Relaxed structures from a DFT study of the ligand transfer F* + SiCl4 → Cl* + SiFCl3, which hands Cl to a top Al atom (originally bonded to 3 O and 3 F) on fluorinated α-Al2O3(0001), with 15.3 F per nm²

They can include metastable forms and reference structures, such as a clean host or a free molecule. Learned potentials proposed many of the starting structures, and made any amorphous part.

A slab (Al42Cl4F42O42Si), relaxed in r2SCAN+rVV10 with the first 28 atoms held:
131
Lattice="12.5758 0 0 -6.2879 10.891 0 0 0 25" pbc="T T F"
F 10.91 0.639 6
F 1.387 1.123 6.001
F 3.873 1.349 6.001
F 6.419 2.195 6.001
F 9.472 2.679 6
F -0.618 2.905 6
F 1.928 3.751 6
F 4.981 4.235 6
F 7.466 4.461 6
F -2.563 5.307 6
F 0.489 5.791 6
F 2.975 6.017 6
F 5.521 6.863 6
F -4.002 7.347 6
F -1.516 7.573 6
F 1.03 8.419 6.001
F 4.082 8.903 6
F 6.568 9.129 6
F -3.462 9.975 6
F -0.409 10.459 6
F 2.077 10.684 6
Al 5.391 1.038 6.824
Al 0.899 2.593 6.824
Al 8.984 4.149 6.824
Al 4.492 5.705 6.824
Al 0.001 7.261 6.824
Al -4.491 8.817 6.824
Al 3.594 10.373 6.824
Al 2.696 0.519 7.153
Al 10.78 2.074 7.153
Al 6.289 3.63 7.153
Al 1.797 5.186 7.153
Al -2.694 6.742 7.153
Al 5.391 8.298 7.153
Al 0.899 9.854 7.153
O 4.28 0.077 8.066
O 6.778 0.556 8.066
O 9.605 0.924 8.066
O -0.212 1.632 8.066
O 2.287 2.112 8.066
O 5.113 2.48 8.066
O 7.873 3.188 8.066
O 10.371 3.668 8.066
O 0.622 4.036 8.066
O 3.381 4.744 8.066
O 5.88 5.224 8.066
O 8.706 5.591 8.066
O -1.11 6.3 8.066
O 1.388 6.779 8.066
O 4.215 7.147 8.066
O 6.975 7.855 8.066
O -3.103 8.336 8.066
O -0.276 8.703 8.066
O 2.483 9.411 8.066
O 4.982 9.891 8.066
O -4.768 10.259 8.065
Al 0.001 0 8.88
Al 8.086 1.556 8.882
Al 3.594 3.112 8.881
Al -0.898 4.668 8.881
Al 7.187 6.224 8.881
Al 2.695 7.779 8.881
Al -1.795 9.335 8.881
Al 5.39 1.037 9.425
Al 0.899 2.594 9.425
Al 8.983 4.149 9.425
Al 4.492 5.705 9.425
Al 0 7.26 9.426
Al -4.49 8.817 9.425
Al 3.594 10.373 9.426
O 8.362 0.113 10.243
O 11.189 0.483 10.241
O 1.113 0.961 10.241
O 3.87 1.669 10.242
O 6.697 2.038 10.241
O 9.197 2.516 10.242
O -0.621 3.225 10.241
O 2.206 3.594 10.242
O 4.705 4.073 10.242
O 7.463 4.781 10.24
O -2.286 5.151 10.241
O 0.214 5.629 10.242
O 2.972 6.336 10.243
O 5.798 6.706 10.242
O 8.298 7.185 10.242
O -1.52 7.892 10.242
O 1.307 8.262 10.241
O 3.807 8.74 10.241
O 6.565 9.448 10.24
O -3.184 9.818 10.242
O -0.685 10.296 10.241
Al 2.696 0.519 11.163
Al 10.781 2.075 11.161
Al 6.288 3.632 11.161
Al 1.797 5.186 11.164
Al -2.694 6.742 11.163
Al 5.391 8.298 11.162
Al 0.898 9.854 11.162
Al 0.002 0.001 11.475
Al 8.084 1.557 11.479
Al 3.594 3.112 11.477
Al -0.898 4.668 11.476
Al 7.187 6.224 11.477
Al 2.695 7.78 11.476
Al -1.796 9.335 11.477
F 7.052 0.401 12.308
F 9.601 1.242 12.313
F -0.484 1.47 12.307
F 2.565 1.957 12.311
F 5.109 2.799 12.311
F 7.601 3.031 12.304
F -1.93 3.514 12.306
F 0.615 4.353 12.312
F 3.108 4.579 12.312
F 6.157 5.069 12.31
F 8.701 5.91 12.31
F -1.384 6.136 12.311
F 1.667 6.624 12.312
F 4.209 7.47 12.314
F 6.7 7.692 12.311
F -2.825 8.18 12.311
F -0.281 9.021 12.311
F 2.208 9.248 12.309
F 5.261 9.736 12.306
F -4.772 10.577 12.31
F -2.281 10.804 12.311
Cl 3.779 10.116 15.157
Cl 7.898 1.714 15.295
Cl 11.141 2.337 15.417
Si 9.688 1.041 15.959
Cl 9.636 0.893 17.975

A slab (Al42Cl4F42O42Si), relaxed in r2SCAN+rVV10 with the first 28 atoms held:
131
Lattice="12.5758 0 0 -6.2879 10.891 0 0 0 25" pbc="T T F"
F 10.91 0.639 6
F 1.387 1.123 6.001
F 3.873 1.349 6.001
F 6.419 2.195 6.001
F 9.472 2.679 6
F -0.618 2.905 6
F 1.928 3.751 6
F 4.981 4.235 6
F 7.466 4.461 6
F -2.563 5.307 6
F 0.489 5.791 6
F 2.975 6.017 6
F 5.521 6.863 6
F -4.002 7.347 6
F -1.516 7.573 6
F 1.03 8.419 6.001
F 4.082 8.903 6
F 6.568 9.129 6
F -3.462 9.975 6
F -0.409 10.459 6
F 2.077 10.684 6
Al 5.391 1.038 6.824
Al 0.899 2.593 6.824
Al 8.984 4.149 6.824
Al 4.492 5.705 6.824
Al 0.001 7.261 6.824
Al -4.491 8.817 6.824
Al 3.594 10.373 6.824
Al 2.696 0.519 7.153
Al 10.78 2.075 7.153
Al 6.289 3.631 7.153
Al 1.797 5.186 7.153
Al -2.694 6.742 7.153
Al 5.39 8.298 7.153
Al 0.899 9.854 7.153
O 4.28 0.076 8.066
O 6.779 0.556 8.066
O 9.605 0.924 8.066
O -0.211 1.632 8.066
O 2.287 2.112 8.066
O 5.114 2.48 8.066
O 7.873 3.188 8.066
O 10.371 3.668 8.065
O 0.622 4.036 8.065
O 3.382 4.744 8.066
O 5.88 5.224 8.066
O 8.706 5.592 8.066
O -1.11 6.3 8.065
O 1.389 6.779 8.066
O 4.215 7.147 8.066
O 6.975 7.856 8.066
O -3.103 8.336 8.066
O -0.276 8.703 8.066
O 2.483 9.412 8.066
O 4.982 9.891 8.066
O -4.768 10.259 8.066
Al 0.001 0 8.882
Al 8.086 1.557 8.881
Al 3.594 3.112 8.881
Al -0.898 4.668 8.88
Al 7.187 6.224 8.882
Al 2.695 7.78 8.88
Al -1.796 9.335 8.881
Al 5.391 1.038 9.426
Al 0.9 2.593 9.425
Al 8.983 4.15 9.425
Al 4.492 5.705 9.426
Al 0.001 7.261 9.425
Al -4.491 8.817 9.426
Al 3.594 10.372 9.426
O 8.362 0.112 10.243
O 11.189 0.483 10.241
O 1.113 0.961 10.242
O 3.871 1.669 10.241
O 6.697 2.038 10.243
O 9.196 2.517 10.24
O -0.621 3.225 10.239
O 2.206 3.594 10.242
O 4.706 4.073 10.242
O 7.463 4.781 10.243
O -2.286 5.152 10.24
O 0.215 5.629 10.241
O 2.972 6.335 10.242
O 5.798 6.706 10.243
O 8.298 7.185 10.242
O -1.519 7.892 10.242
O 1.307 8.261 10.241
O 3.807 8.739 10.241
O 6.565 9.448 10.242
O -3.183 9.818 10.241
O -0.683 10.297 10.242
Al 2.697 0.519 11.161
Al 10.78 2.076 11.159
Al 6.289 3.63 11.164
Al 1.797 5.185 11.163
Al -2.694 6.743 11.163
Al 5.39 8.299 11.163
Al 0.899 9.853 11.161
Al 0.001 0.001 11.479
Al 8.086 1.556 11.478
Al 3.594 3.111 11.477
Al -0.897 4.67 11.474
Al 7.186 6.225 11.478
Al 2.695 7.777 11.475
Al -1.795 9.335 11.476
F 7.06 0.4 12.314
F 9.603 1.244 12.307
F -0.485 1.472 12.309
F 2.566 1.956 12.31
F 5.109 2.798 12.311
F 7.601 3.024 12.312
F -1.931 3.517 12.302
F 0.615 4.353 12.31
F 3.107 4.579 12.311
F 6.159 5.069 12.312
F 8.702 5.911 12.312
F -1.384 6.136 12.311
F 1.666 6.623 12.309
F 4.209 7.466 12.311
F 6.7 7.694 12.312
F -2.825 8.181 12.311
F -0.281 9.022 12.31
F 2.208 9.244 12.309
F 5.254 9.738 12.306
F -4.769 10.574 12.307
F -2.28 10.804 12.31
Cl 3.143 10.385 15.127
Cl -6.158 10.767 15.303
Cl 10.725 2.52 15.383
Si 10.922 0.588 15.942
Cl 10.837 0.456 17.958

A slab (Al42Cl4F42O42Si), relaxed in r2SCAN+rVV10 with the first 28 atoms held:
131
Lattice="12.5758 0 0 -6.2879 10.891 0 0 0 25" pbc="T T F"
F 10.91 0.639 6
F 1.387 1.123 6.001
F 3.873 1.349 6.001
F 6.419 2.195 6.001
F 9.472 2.679 6
F -0.618 2.905 6
F 1.928 3.751 6
F 4.981 4.235 6
F 7.466 4.461 6
F -2.563 5.307 6
F 0.489 5.791 6
F 2.975 6.017 6
F 5.521 6.863 6
F -4.002 7.347 6
F -1.516 7.573 6
F 1.03 8.419 6.001
F 4.082 8.903 6
F 6.568 9.129 6
F -3.462 9.975 6
F -0.409 10.459 6
F 2.077 10.684 6
Al 5.391 1.038 6.824
Al 0.899 2.593 6.824
Al 8.984 4.149 6.824
Al 4.492 5.705 6.824
Al 0.001 7.261 6.824
Al -4.491 8.817 6.824
Al 3.594 10.373 6.824
Al 2.696 0.519 7.153
Al 10.78 2.075 7.153
Al 6.289 3.631 7.153
Al 1.797 5.186 7.153
Al -2.694 6.742 7.153
Al 5.39 8.298 7.153
Al 0.899 9.854 7.153
O 4.279 0.077 8.066
O 6.778 0.556 8.065
O 9.605 0.924 8.065
O -0.211 1.632 8.065
O 2.287 2.112 8.066
O 5.113 2.48 8.066
O 7.873 3.188 8.066
O 10.371 3.668 8.066
O 0.622 4.036 8.066
O 3.381 4.744 8.066
O 5.88 5.224 8.066
O 8.707 5.591 8.066
O -1.11 6.299 8.066
O 1.388 6.779 8.066
O 4.215 7.148 8.066
O 6.974 7.856 8.066
O -3.103 8.335 8.066
O -0.276 8.703 8.066
O 2.483 9.411 8.066
O 4.982 9.891 8.065
O -4.768 10.259 8.066
Al 0.001 0 8.88
Al 8.085 1.556 8.881
Al 3.594 3.112 8.881
Al -0.897 4.667 8.881
Al 7.187 6.224 8.881
Al 2.695 7.779 8.882
Al -1.796 9.336 8.881
Al 5.39 1.038 9.426
Al 0.9 2.593 9.426
Al 8.984 4.149 9.426
Al 4.492 5.706 9.426
Al 0 7.26 9.426
Al -4.49 8.816 9.426
Al 3.594 10.373 9.425
O 8.362 0.113 10.241
O 11.189 0.482 10.24
O 1.114 0.96 10.24
O 3.871 1.669 10.243
O 6.697 2.039 10.241
O 9.197 2.517 10.241
O -0.621 3.225 10.241
O 2.206 3.594 10.242
O 4.705 4.073 10.242
O 7.463 4.781 10.241
O -2.286 5.149 10.243
O 0.214 5.629 10.243
O 2.972 6.337 10.243
O 5.798 6.707 10.243
O 8.299 7.185 10.242
O -1.52 7.891 10.242
O 1.308 8.261 10.242
O 3.807 8.741 10.243
O 6.566 9.448 10.242
O -3.184 9.818 10.242
O -0.685 10.296 10.24
Al 2.697 0.518 11.163
Al 10.78 2.075 11.161
Al 6.289 3.631 11.162
Al 1.797 5.187 11.164
Al -2.694 6.742 11.164
Al 5.39 8.299 11.164
Al 0.899 9.853 11.159
Al 0.002 0 11.473
Al 8.085 1.556 11.476
Al 3.595 3.112 11.477
Al -0.898 4.667 11.477
Al 7.187 6.225 11.477
Al 2.696 7.781 11.478
Al -1.795 9.335 11.476
F 7.049 0.401 12.302
F 9.602 1.238 12.304
F -0.479 1.472 12.304
F 2.566 1.957 12.311
F 5.11 2.798 12.311
F 7.601 3.027 12.308
F -1.926 3.51 12.312
F 0.617 4.354 12.311
F 3.108 4.58 12.311
F 6.156 5.07 12.309
F 8.701 5.91 12.311
F -1.384 6.135 12.312
F 1.667 6.625 12.311
F 4.21 7.468 12.313
F 6.701 7.693 12.312
F -2.824 8.18 12.311
F -0.28 9.021 12.31
F 2.209 9.25 12.311
F 5.261 9.739 12.311
F -4.773 10.579 12.311
F -2.28 10.803 12.311
Cl 11.069 0.78 15.266
Cl 7.828 1.433 15.286
Si 9.442 1.028 16.438
Cl 2.815 10.227 17.491
Cl 9.758 2.57 17.708

A slab (Al42ClF41O42), relaxed in r2SCAN+rVV10 with the first 28 atoms held:
126
Lattice="12.5758 0 0 -6.2879 10.891 0 0 0 25" pbc="T T F"
F 10.91 0.639 6
F 1.387 1.123 6.001
F 3.873 1.349 6.001
F 6.419 2.195 6.001
F 9.472 2.679 6
F -0.618 2.905 6
F 1.928 3.751 6
F 4.981 4.235 6
F 7.466 4.461 6
F -2.563 5.307 6
F 0.489 5.791 6
F 2.975 6.017 6
F 5.521 6.863 6
F -4.002 7.347 6
F -1.516 7.573 6
F 1.03 8.419 6.001
F 4.082 8.903 6
F 6.568 9.129 6
F -3.462 9.975 6
F -0.409 10.459 6
F 2.077 10.684 6
Al 5.391 1.038 6.824
Al 0.899 2.593 6.824
Al 8.984 4.149 6.824
Al 4.492 5.705 6.824
Al 0.001 7.261 6.824
Al -4.491 8.817 6.824
Al 3.594 10.373 6.824
Al 6.29 3.635 7.148
Al 1.801 5.189 7.145
Al -2.699 6.742 7.148
Al 0.897 9.85 7.146
Al 2.671 0.509 7.16
Al 10.799 2.057 7.161
Al 5.396 8.32 7.166
O 9.572 0.93 8.04
O 2.314 2.135 8.044
O 6.981 7.827 8.041
O 4.279 0.079 8.071
O 6.77 0.549 8.072
O -0.202 1.637 8.089
O 5.127 2.483 8.065
O 7.876 3.187 8.077
O 10.372 3.658 8.083
O 0.634 4.052 8.055
O 3.387 4.755 8.064
O 5.881 5.217 8.069
O 8.71 5.58 8.07
O -1.112 6.303 8.068
O 1.385 6.785 8.07
O 4.216 7.149 8.073
O -3.099 8.322 8.059
O -0.282 8.708 8.075
O 2.465 9.41 8.07
O 4.967 9.896 8.087
O -4.775 10.25 8.081
Al 8.08 1.548 8.857
Al 3.611 3.132 8.865
Al -0.882 4.673 8.862
Al 7.187 6.219 8.877
Al 2.698 7.78 8.877
Al -1.817 9.329 8.87
Al 6.282 10.877 9.133
Al 5.399 1.036 9.407
Al 0.941 2.58 9.385
Al 8.981 4.145 9.429
Al 4.497 5.718 9.429
Al -0.008 7.269 9.429
Al -4.532 8.807 9.404
Al 3.586 10.371 9.399
O 11.087 0.504 10.202
O 1.153 1.005 10.208
O 3.897 1.688 10.221
O 6.698 2.042 10.24
O -0.564 3.257 10.211
O 2.22 3.609 10.232
O -2.285 5.136 10.249
O 2.967 6.34 10.243
O 5.799 6.703 10.248
O 8.299 7.168 10.235
O 6.574 9.382 10.219
O -3.21 9.812 10.219
O 8.339 0.105 10.26
O 9.211 2.492 10.29
O 4.707 4.082 10.25
O 7.466 4.767 10.254
O 0.209 5.643 10.252
O -1.532 7.895 10.254
O 1.289 8.266 10.266
O 3.791 8.753 10.255
O -0.721 10.315 10.275
Al 10.903 2.074 10.949
Al 2.666 0.572 10.97
Al 5.427 8.375 11.123
Al 6.284 3.638 11.166
Al 1.794 5.189 11.156
Al -2.712 6.731 11.156
Al 0.863 9.843 11.17
Al 8.055 1.542 11.443
Al 3.578 3.108 11.472
Al -0.905 4.669 11.47
Al 7.166 6.244 11.475
Al 2.708 7.777 11.471
Al -1.86 9.342 11.474
F -1.92 3.422 12.239
F 7.047 0.403 12.326
F 2.519 1.912 12.256
F 5.096 2.789 12.31
F 7.61 2.986 12.328
F 0.602 4.352 12.313
F 3.088 4.56 12.327
F 6.167 5.062 12.325
F 8.678 5.909 12.315
F -1.413 6.109 12.33
F 1.68 6.623 12.319
F 4.227 7.478 12.295
F 6.689 7.724 12.318
F -2.855 8.161 12.313
F -0.345 9.069 12.342
F 2.197 9.245 12.338
F -2.572 10.738 12.319
F -0.612 1.424 12.439
F 9.547 1.039 12.489
F 5.096 9.73 12.46
Al 10.972 0.279 13.235
Cl 10.861 0.219 15.281
